Relaxed structures: Fm-3m SrSe(100) on F-43m YNiSb(100)

2 cells of SrSe(100) on 2 of YNiSb(100), with [010] along [001]; the film is strained by +1.0% and +1.0% in the plane and −0.1% along its normal. The learned potential PET-MAD placed the film on the substrate, for up to three pairs of terminations. DFT then relaxed up to 6 Å on each side of the interface, with the rest of the substrate held and the rest of the film rigid, and the same atoms of each slab alone.

The interface (14 Ni, 14 Sb, 12 Se, 12 Sr and 14 Y atoms), relaxed in r2SCAN+rVV10:
66
Lattice="4.4633 4.4633 0 -4.4633 4.4633 0 0 0 51.84" pbc="T T F"
Ni -2.23 4.466 6.531
Sb -2.235 2.242 7.667
Y 0.083 4.466 7.713
Y 4.376 4.467 7.713
Sb -2.234 6.688 7.665
Ni 0 2.235 9.283
Ni 0 6.698 9.283
Y -2.234 2.239 10.845
Sb 0.006 4.463 10.847
Sb 4.453 4.464 10.848
Y -2.232 6.688 10.845
Ni -2.232 4.463 12.412
Ni 2.232 4.463 12.412
Y 0 0 13.99
Sb -2.232 2.232 13.99
Sb 2.232 2.232 13.99
Y 0 4.463 13.99
Ni 0 2.232 15.568
Ni 0 6.695 15.568
Sb 0 0 17.146
Y -2.232 2.232 17.146
Y 2.232 2.232 17.146
Sb 0 4.463 17.146
Ni -2.232 4.463 18.724
Ni 2.232 4.463 18.724
Y 0 0 20.302
Sb -2.232 2.232 20.302
Sb 2.232 2.232 20.302
Y 0 4.463 20.302
Ni 0 2.232 21.88
Ni 0 6.695 21.88
Y -2.223 2.23 23.436
Y 2.223 2.23 23.436
Sb 0 4.474 23.476
Sb 0 8.913 23.476
Ni -2.232 4.461 25.029
Ni 2.232 4.461 25.029
Sb -2.146 2.229 26.543
Sb 2.146 2.229 26.543
Y 0 4.583 26.682
Y 0 8.801 26.683
Ni 0 2.229 27.996
Se 0 0.167 29.666
Se 0 4.284 29.666
Sr -2.077 6.689 29.79
Sr 2.078 6.689 29.79
Sr 0 0.03 32.837
Sr 0 4.417 32.837
Se -2.197 6.687 32.864
Se 2.197 6.687 32.864
Se 0 4.455 35.956
Sr -2.231 6.686 35.956
Sr 2.232 6.686 35.956
Se 0 8.918 35.956
Sr 0 4.455 39.08
Se -2.231 6.686 39.08
Se 2.232 6.686 39.08
Sr 0 8.918 39.08
Sr -2.226 2.228 42.208
Se 0.001 4.458 42.183
Sr -2.226 6.691 42.208
Se 0.001 8.921 42.183
Sr 0.002 4.458 45.235
Sr 0.002 8.921 45.235
Se -2.231 6.69 45.316
Se 2.232 6.69 45.316

The strained slab of Fm-3m SrSe(100) alone (12 Se and 12 Sr atoms), relaxed in r2SCAN+rVV10:
24
Lattice="4.4633 4.4633 0 -4.4633 4.4633 0 0 0 28.8" pbc="T T F"
Se 0.005 4.448 6.604
Se 0.005 8.91 6.603
Sr -2.225 6.677 6.683
Sr 2.238 6.677 6.684
Sr 0.004 4.444 9.708
Se -2.229 6.678 9.735
Se 2.234 6.678 9.735
Sr 0.004 8.907 9.708
Se 0.003 4.443 12.838
Sr -2.229 6.674 12.838
Sr 2.235 6.674 12.838
Se 0.003 8.906 12.838
Sr 0.003 4.443 15.962
Se -2.229 6.674 15.962
Se 2.235 6.674 15.962
Sr 0.003 8.906 15.962
Se 0.003 4.446 19.064
Sr -2.223 6.679 19.09
Sr 2.24 6.679 19.09
Se 0.003 8.909 19.064
Sr 0.004 4.446 22.116
Sr 0.005 8.909 22.116
Se -2.228 6.678 22.197
Se 2.235 6.678 22.197
